Relaxed structures: Pnma YScO3(100) on C2/c Y2MoO6(010)

2 cells of YScO3(100) on 1 of Y2MoO6(010), with [001] along [001]; the film is strained by −0.9% and −2.4% in the plane and +1.3% along its normal. The learned potential PET-MAD placed the film on the substrate, for up to three pairs of terminations. DFT then relaxed up to 6 Å on each side of the interface, with the rest of the substrate held and the rest of the film rigid, and the same atoms of each slab alone.

The strained slab of Pnma YScO3(100) alone (84 O, 28 Sc and 28 Y atoms), relaxed in r2SCAN+rVV10:
140
Lattice="5.3349 0 0 0.2295 15.4876 0 0 0 32" pbc="T T F"
O 5.315 1.683 6.522
O 5.372 5.842 6.518
O 5.43 9.427 6.522
O 5.487 13.586 6.518
O 2.859 7.651 6.941
O 2.974 15.395 6.941
Y 0.651 3.763 7.157
Y 0.766 11.507 7.157
Sc 3.51 1.719 7.385
Sc 3.573 5.827 7.393
Sc 3.625 9.463 7.385
Sc 3.688 13.571 7.393
O 3.859 3.77 7.507
O 3.974 11.514 7.507
Y 0.819 7.627 7.598
Y 0.933 15.371 7.598
O 1.803 2.356 8.507
O 1.841 5.198 8.497
O 1.917 10.1 8.507
O 1.956 12.941 8.497
O 4.425 6.215 9.149
O 4.54 13.959 9.149
O 4.351 1.357 9.156
O 4.466 9.101 9.156
Y 3.256 3.759 9.807
Y 3.371 11.503 9.807
O 1.504 7.639 9.853
O 1.619 15.383 9.853
Sc 0.731 1.819 10.216
Sc 0.792 5.727 10.215
Sc 0.846 9.563 10.216
Sc 0.907 13.47 10.215
O 0.057 3.778 10.465
O 0.171 11.522 10.465
Y 3.567 7.659 10.639
Y 3.682 15.402 10.639
O 2.377 2.341 11.345
O 2.491 10.084 11.345
O 2.418 5.181 11.355
O 2.533 12.925 11.355
O 5.039 1.323 12
O 5.109 6.209 12.005
O 5.154 9.067 12
O 5.224 13.953 12.005
Y 0.826 3.78 12.711
Y 0.941 11.524 12.711
O 2.761 7.65 12.775
O 2.875 15.394 12.775
Sc 3.365 1.837 13.107
Sc 3.423 5.707 13.107
Sc 3.48 9.581 13.107
Sc 3.538 13.451 13.107
O 4.086 3.767 13.439
O 4.201 11.511 13.439
Y 0.685 7.636 13.503
Y 0.8 15.38 13.503
O 1.694 2.351 14.215
O 1.737 5.206 14.209
O 1.808 10.094 14.215
O 1.852 12.95 14.209
O 4.348 1.335 14.899
O 4.416 6.22 14.894
O 4.463 9.079 14.899
O 4.531 13.964 14.894
Y 3.295 3.764 15.604
Y 3.41 11.508 15.604
O 1.476 7.638 15.669
O 1.591 15.382 15.669
Sc 0.699 1.836 16.001
Sc 0.756 5.708 16
Sc 0.814 9.58 16.001
Sc 0.871 13.452 16
O 5.371 3.778 16.333
O 5.486 11.521 16.333
Y 3.552 7.652 16.397
Y 3.667 15.396 16.397
O 2.385 2.338 17.103
O 2.429 5.194 17.109
O 2.499 10.082 17.103
O 2.543 12.938 17.109
O 5.039 1.323 17.787
O 5.109 6.209 17.793
O 5.154 9.067 17.787
O 5.224 13.953 17.793
Y 0.826 3.78 18.498
Y 0.941 11.524 18.498
O 2.761 7.65 18.563
O 2.875 15.394 18.563
Sc 3.365 1.837 18.894
Sc 3.423 5.707 18.894
Sc 3.48 9.581 18.894
Sc 3.538 13.451 18.894
O 4.086 3.767 19.226
O 4.201 11.511 19.226
Y 0.685 7.636 19.291
Y 0.8 15.38 19.291
O 1.694 2.351 20.003
O 1.737 5.206 19.997
O 1.808 10.094 20.003
O 1.852 12.95 19.997
O 4.359 1.33 20.647
O 4.43 6.236 20.638
O 4.473 9.073 20.647
O 4.545 13.98 20.638
Y 3.28 3.759 21.367
Y 3.395 11.503 21.367
O 1.456 7.639 21.519
O 1.571 15.383 21.519
Sc 0.666 1.853 21.784
Sc 0.719 5.69 21.784
Sc 0.78 9.597 21.784
Sc 0.834 13.434 21.784
O 5.345 3.778 22.149
O 5.459 11.522 22.149
Y 3.59 7.657 22.186
Y 3.705 15.401 22.186
O 2.381 2.314 22.841
O 2.421 5.202 22.849
O 2.496 10.058 22.841
O 2.536 12.946 22.849
O 4.927 1.313 23.486
O 5.005 6.224 23.497
O 5.042 9.057 23.486
O 5.119 13.968 23.497
Y 0.685 3.792 24.41
Y 0.8 11.536 24.41
O 2.976 7.649 24.478
O 3.091 15.393 24.478
Sc 3.216 1.952 24.611
Sc 3.268 5.594 24.604
Sc 3.33 9.696 24.611
Sc 3.383 13.338 24.604
Y 0.856 7.656 24.833
Y 0.971 15.4 24.833
O 3.978 3.768 25.056
O 4.093 11.511 25.056
O 1.41 1.989 25.482
O 1.466 5.579 25.484
O 1.525 9.732 25.482
O 1.581 13.323 25.484

The interface (16 Mo, 180 O, 28 Sc and 60 Y atoms), relaxed in r2SCAN+rVV10:
284
Lattice="5.3349 0 0 0.2295 15.4876 0 0 0 56" pbc="T T F"
O 2.655 1.366 7.217
O 3.098 6.318 7.222
O 5.146 9.162 7.221
O 0.233 14.112 7.22
O 5.03 4.219 7.446
O 3.21 11.257 7.45
Y 4.002 -0.001 8.127
Y 1.408 2.579 8.263
Y 1.492 12.906 8.264
Mo 3.98 5.308 8.354
Mo 4.264 10.169 8.354
Y 1.456 7.74 8.496
O 2.839 4.1 9.125
O 5.406 11.378 9.122
O 5.296 6.224 9.239
O 2.955 9.25 9.245
O 0.094 1.167 9.368
O 2.806 14.321 9.369
O 2.697 6.583 9.838
O 0.216 8.896 9.839
O 2.828 1.614 10.025
O 5.408 13.868 10.026
O 0.17 3.559 10.188
O 2.731 11.927 10.186
Mo 4.236 2.438 10.833
Mo 3.996 13.052 10.834
Y 1.333 0 10.878
Y 1.63 5.154 11.129
Y 1.266 10.335 11.129
Y 4.116 7.745 11.18
O 3.411 3.648 11.85
O 4.821 11.84 11.85
O 4.881 1.24 11.987
O 3.35 14.248 11.989
O 0.159 6.322 12.186
O 2.737 9.167 12.187
O 2.831 6.325 12.607
O 5.401 9.163 12.607
O 2.194 1.238 12.748
O 0.703 14.25 12.748
O 0.738 3.647 12.965
O 2.159 11.84 12.965
Y 1.448 7.744 13.588
Y 4.282 5.131 13.681
Y 3.95 10.356 13.681
Y 4.001 0 13.89
Mo 1.553 2.388 13.96
Mo 1.344 13.099 13.96
O 2.78 3.549 14.654
O 5.452 11.939 14.654
O 0.153 1.635 14.827
O 2.744 13.852 14.827
O 5.384 6.614 14.999
O 2.848 8.874 14.999
O 2.733 1.13 15.304
O 5.499 14.358 15.304
O 2.629 6.108 15.476
O 0.268 9.379 15.476
O 5.337 4.195 15.648
O 2.895 11.293 15.648
Mo 1.23 5.355 16.343
Mo 1.668 10.132 16.343
Y 4.116 7.744 16.412
Y 3.835 2.612 16.622
Y 4.397 12.875 16.622
Y 1.334 0 16.714
O 2.045 4.096 17.338
O 0.852 11.391 17.338
O 0.588 6.506 17.555
O 2.309 8.982 17.555
O 5.286 1.419 17.695
O 2.946 14.069 17.695
O 2.619 1.419 18.097
O 0.278 14.069 18.097
O 3.255 6.506 18.238
O 4.976 8.982 18.238
O 4.712 4.096 18.455
O 3.52 11.391 18.455
Y 4.001 0 19.079
Y 1.167 2.612 19.171
Y 1.73 12.875 19.171
Y 1.448 7.744 19.38
Mo 3.897 5.355 19.45
Mo 4.335 10.132 19.45
O 2.67 4.195 20.144
O 0.227 11.293 20.144
O 5.296 6.108 20.317
O 2.936 9.379 20.317
O 0.066 1.13 20.489
O 2.832 14.358 20.489
O 2.717 6.614 20.794
O 0.18 8.874 20.794
O 2.821 1.635 20.966
O 5.411 13.852 20.966
O 0.113 3.549 21.139
O 2.785 11.939 21.139
Mo 4.22 2.388 21.833
Mo 4.012 13.099 21.833
Y 1.334 0 21.903
Y 1.615 5.131 22.112
Y 1.282 10.356 22.112
Y 4.116 7.744 22.204
O 3.405 3.647 22.828
O 4.827 11.84 22.828
O 4.862 1.238 23.045
O 3.37 14.25 23.045
O 0.201 6.372 23.155
O 2.754 9.181 23.195
O 2.875 6.32 23.596
O 2.194 1.266 23.744
O 5.418 9.192 23.661
O 0.77 3.636 23.822
O 0.631 14.23 23.773
O 2.152 11.823 23.981
Y 1.509 7.751 24.538
Y 4.372 5.128 24.632
Y 3.935 10.372 24.735
Mo 1.539 2.441 24.923
Y 4.132 15.476 24.864
Mo 1.228 13.016 24.954
O 0.139 1.513 25.636
O 2.772 3.654 25.583
O 5.408 11.879 25.701
O 2.534 13.875 25.844
O 0.378 6.437 25.915
O 3.004 8.761 26.032
O 2.729 1.278 26.319
O 5.214 14.287 26.348
O 0.246 3.925 26.357
O 3.022 5.936 26.635
O 0.354 9.299 26.804
O 2.878 11.193 26.789
Mo 1.5 5.053 27.171
Y 1.107 0.084 27.312
Y 4.413 7.45 27.498
Mo 1.962 9.765 27.476
Y 4.083 2.789 27.556
Y 4.047 13.154 27.957
O 2.171 3.812 28.283
O 0.642 5.919 28.382
O 0.223 1.596 28.454
O 2.475 8.326 28.493
O 2.512 14.463 28.554
O 1.575 10.653 28.994
O 4.524 3.834 29.629
O 4.478 11.693 29.615
O 4.844 14.582 29.603
O 4.648 7.474 29.697
O 2.138 5.622 30.459
Y 5.407 9.528 30.459
Sc 2.933 15.032 30.486
O 3.09 1.619 30.63
Y 5.273 1.637 30.553
Sc 2.732 3.722 30.578
Sc 2.799 7.499 30.654
Sc 2.793 11.398 30.738
O 2.173 13.222 30.763
Y 5.345 5.564 30.89
O 3.368 9.454 31.055
Y 5.425 13.198 31.16
O 1.079 3.127 31.742
O 1.078 0.204 31.802
O 1.137 8.05 31.768
O 1.107 10.863 31.845
O 3.7 4.048 32.364
O 3.755 6.968 32.394
O 3.929 14.778 32.37
O 3.812 11.82 32.497
Y 2.539 1.641 33.03
O 0.735 5.535 33.128
Y 2.656 9.396 33.189
O 0.826 13.27 33.34
Sc 5.377 3.626 33.511
Sc 5.42 7.455 33.514
Sc 0.227 15.219 33.545
Sc 5.473 11.342 33.61
O 4.655 1.682 33.75
O 4.76 9.39 33.847
Y 2.81 5.529 33.885
Y 2.946 13.349 33.878
O 1.674 0.262 34.624
O 1.705 3.09 34.603
O 1.764 7.923 34.621
O 1.777 10.768 34.701
O 4.371 4.1 35.306
O 4.415 6.959 35.301
O 4.486 11.844 35.306
O 4.53 14.703 35.301
Y 0.088 1.672 36.012
Y 0.203 9.416 36.012
O 2.022 5.541 36.076
O 2.137 13.285 36.076
Sc 2.685 3.599 36.408
Sc 2.742 7.472 36.408
Sc 2.799 11.343 36.408
Sc 2.856 15.216 36.408
O 3.347 1.658 36.74
O 3.462 9.402 36.74
Y 5.281 5.527 36.804
Y 5.396 13.271 36.804
O 0.955 0.242 37.516
O 0.998 3.098 37.51
O 1.07 7.986 37.516
O 1.113 10.842 37.51
O 3.678 4.111 38.195
O 3.724 6.971 38.2
O 3.793 11.855 38.195
O 3.839 14.714 38.2
Y 2.557 1.656 38.906
Y 2.672 9.4 38.906
O 0.738 5.53 38.97
O 0.852 13.274 38.97
Sc 5.352 3.6 39.301
Sc 5.41 7.471 39.302
Sc 5.467 11.344 39.301
Sc 5.525 15.215 39.302
O 4.632 1.669 39.634
O 4.747 9.413 39.634
Y 2.813 5.544 39.698
Y 2.928 13.288 39.698
O 1.646 0.23 40.404
O 1.69 3.086 40.41
O 1.761 7.973 40.404
O 1.805 10.829 40.41
O 4.371 4.1 41.094
O 4.415 6.959 41.089
O 4.486 11.844 41.094
O 4.53 14.703 41.089
Y 0.088 1.672 41.799
Y 0.203 9.416 41.799
O 2.022 5.541 41.864
O 2.137 13.285 41.864
Sc 2.685 3.599 42.196
Sc 2.742 7.472 42.195
Sc 2.799 11.343 42.196
Sc 2.856 15.216 42.195
O 3.347 1.658 42.528
O 3.462 9.402 42.528
Y 5.281 5.527 42.592
Y 5.396 13.271 42.592
O 0.955 0.242 43.304
O 0.998 3.098 43.298
O 1.07 7.986 43.304
O 1.113 10.842 43.298
O 3.692 4.127 43.94
O 3.735 6.965 43.948
O 3.806 11.871 43.94
O 3.85 14.709 43.948
Y 2.542 1.65 44.669
Y 2.656 9.394 44.669
O 0.717 5.53 44.82
O 0.832 13.274 44.82
Sc 5.315 3.581 45.085
Sc 5.377 7.489 45.085
Sc 5.43 11.325 45.085
Sc 5.492 15.232 45.085
O 4.606 1.67 45.45
Y 2.852 5.548 45.487
O 4.721 9.414 45.45
Y 2.966 13.292 45.487
O 1.643 0.206 46.142
O 1.757 7.95 46.142
O 1.683 3.094 46.15
O 1.798 10.838 46.15
O 4.266 4.116 46.798
O 4.303 6.949 46.787
O 4.381 11.86 46.798
O 4.418 14.692 46.787
Y 5.282 1.683 47.711
Y 5.397 9.427 47.711
O 2.237 5.54 47.779
O 2.352 13.284 47.779
Sc 2.529 3.485 47.905
Sc 2.592 7.587 47.913
Sc 2.644 11.229 47.905
Sc 2.707 15.331 47.913
Y 0.117 5.548 48.134
Y 0.232 13.292 48.134
O 3.239 1.659 48.357
O 3.354 9.403 48.357
O 0.728 3.47 48.785
O 0.786 7.624 48.783
O 0.843 11.214 48.785
O 0.901 15.368 48.783
